Relaxed structures: Cmcm ScSi(001) on P63/mmc Hf(10-10)

4 cells of ScSi(001) on 5 of Hf(10-10), with [100] along [2-423]; the film is strained by +2.7% and −1.2% in the plane and −0.5% along its normal. The learned potential PET-MAD placed the film on the substrate, for up to three pairs of terminations. DFT then relaxed up to 6 Å on each side of the interface, with the rest of the substrate held and the rest of the film rigid, and the same atoms of each slab alone.

The interface (50 Hf, 28 Sc and 28 Si atoms), relaxed in r2SCAN+rVV10:
106
Lattice="-6.3655 5.022 0 -3.1827 -10.0441 0 0 0 38.4" pbc="T T F"
Hf -6.383 -6.273 6.828
Hf -3.2 -6.273 6.828
Hf -6.383 -1.251 6.828
Hf -3.2 -1.251 6.828
Hf -6.383 3.771 6.828
Hf -7.972 -3.765 7.719
Hf -4.789 -3.765 7.719
Hf -1.606 -3.765 7.719
Hf -4.789 1.257 7.719
Hf -1.606 1.257 7.719
Hf -4.784 -6.273 9.498
Hf -7.966 -1.251 9.498
Hf -4.784 -1.251 9.498
Hf -1.601 -1.251 9.498
Hf -4.784 3.771 9.498
Hf -3.191 -8.787 10.443
Hf -6.374 -3.765 10.443
Hf -3.191 -3.765 10.443
Hf -6.374 1.257 10.443
Hf -3.191 1.257 10.443
Hf -6.365 -6.278 12.27
Hf -3.183 -6.278 12.27
Hf -6.365 -1.256 12.27
Hf -3.183 -1.256 12.27
Hf -6.365 3.767 12.27
Hf -7.957 -3.767 13.188
Hf -4.774 -3.767 13.188
Hf -1.591 -3.767 13.188
Hf -4.774 1.255 13.188
Hf -1.591 1.255 13.188
Hf -4.753 -6.268 14.989
Hf -7.959 -1.295 14.982
Hf -1.588 -1.217 15.005
Hf -4.797 3.753 15.012
Hf -4.721 -1.225 15.236
Hf -6.303 -3.846 15.819
Hf -6.46 1.202 15.844
Hf -3.213 -8.739 15.924
Hf -3.119 -3.767 15.968
Hf -3.112 1.39 16.105
Hf -6.191 3.613 17.59
Hf -6.849 -1.271 17.743
Hf -2.854 -1.209 17.846
Hf -3.646 -6.254 17.967
Hf -7.771 -3.912 18.258
Hf -4.804 -3.341 18.326
Hf -5.013 0.969 18.394
Hf -6.561 -6.626 18.75
Hf -1.84 -3.929 18.771
Hf -4.255 -9.141 18.923
Si -3.295 -2.399 20.482
Si -6.438 0.089 20.532
Si -8.115 -5.006 20.593
Sc -6.717 2.987 20.629
Si -4.835 -7.315 20.651
Sc -8.308 -2.051 20.651
Sc -5.17 -4.613 20.837
Sc -3.478 0.514 20.861
Sc -2.094 -4.183 22.393
Sc -5.31 -1.693 22.405
Sc -3.731 -9.231 22.467
Sc -6.924 -6.697 22.467
Si -3.871 -6.278 22.54
Si -7.166 -3.796 22.498
Si -2.348 -1.292 22.463
Si -5.535 1.22 22.491
Si -4.966 -7.545 24.311
Si -8.153 -5.023 24.332
Sc -5.183 -4.614 24.318
Si -3.372 -2.525 24.295
Sc -8.353 -2.105 24.326
Si -6.552 -0.007 24.309
Sc -3.579 0.408 24.294
Sc -6.779 2.911 24.296
Sc -3.739 -9.245 26.14
Sc -6.922 -6.734 26.14
Si -3.94 -6.305 26.14
Sc -2.148 -4.223 26.14
Si -7.123 -3.794 26.14
Sc -5.33 -1.712 26.14
Si -2.349 -1.283 26.14
Si -5.531 1.228 26.14
Si -4.951 -7.52 27.943
Si -8.134 -5.009 27.943
Sc -5.159 -4.593 27.945
Si -3.36 -2.498 27.943
Sc -8.342 -2.082 27.945
Si -6.543 0.013 27.943
Sc -3.568 0.429 27.945
Sc -6.75 2.94 27.945
Sc -3.721 -9.218 29.797
Sc -6.904 -6.707 29.797
Si -3.939 -6.308 29.769
Sc -2.13 -4.196 29.797
Si -7.122 -3.797 29.769
Sc -5.313 -1.685 29.797
Si -2.348 -1.286 29.769
Si -5.53 1.225 29.769
Sc -5.19 -4.633 31.536
Sc -8.373 -2.122 31.536
Sc -3.599 0.389 31.536
Sc -6.781 2.9 31.536
Si -4.837 -7.392 31.672
Si -8.019 -4.881 31.672
Si -3.245 -2.37 31.672
Si -6.428 0.141 31.672

The strained slab of Cmcm ScSi(001) alone (28 Sc and 28 Si atoms), relaxed in r2SCAN+rVV10:
56
Lattice="-6.3655 5.022 0 -3.1827 -10.0441 0 0 0 25.6" pbc="T T F"
Si -4.867 -7.434 7.202
Si -8.05 -4.923 7.202
Si -3.276 -2.412 7.202
Si -6.459 0.099 7.202
Sc -5.236 -4.668 7.348
Sc -8.419 -2.157 7.348
Sc -3.644 0.354 7.348
Sc -6.827 2.865 7.348
Sc -3.759 -9.26 9.095
Sc -6.941 -6.749 9.095
Si -3.995 -6.362 9.115
Sc -2.167 -4.238 9.095
Si -7.178 -3.851 9.115
Sc -5.35 -1.727 9.095
Si -2.404 -1.34 9.115
Si -5.586 1.171 9.115
Si -4.999 -7.578 10.974
Si -8.182 -5.067 10.974
Sc -5.209 -4.648 10.959
Si -3.408 -2.556 10.974
Sc -8.392 -2.137 10.959
Si -6.591 -0.045 10.974
Sc -3.618 0.374 10.959
Sc -6.8 2.885 10.959
Sc -3.773 -9.277 12.802
Sc -6.956 -6.766 12.802
Si -3.974 -6.337 12.801
Sc -2.182 -4.255 12.802
Si -7.157 -3.826 12.801
Sc -5.365 -1.744 12.802
Si -2.383 -1.315 12.801
Si -5.566 1.196 12.801
Si -4.985 -7.552 14.604
Si -8.168 -5.041 14.604
Sc -5.193 -4.625 14.607
Si -3.394 -2.53 14.604
Sc -8.376 -2.114 14.607
Si -6.577 -0.019 14.604
Sc -3.602 0.397 14.607
Sc -6.785 2.908 14.607
Si -3.973 -6.34 16.43
Si -7.156 -3.829 16.43
Si -2.382 -1.318 16.43
Si -5.565 1.193 16.43
Sc -3.756 -9.25 16.458
Sc -6.939 -6.739 16.458
Sc -2.164 -4.228 16.458
Sc -5.347 -1.717 16.458
Sc -5.224 -4.665 18.197
Sc -8.407 -2.154 18.197
Sc -3.633 0.357 18.197
Sc -6.816 2.868 18.197
Si -4.871 -7.424 18.334
Si -8.054 -4.913 18.334
Si -3.28 -2.402 18.334
Si -6.462 0.109 18.334
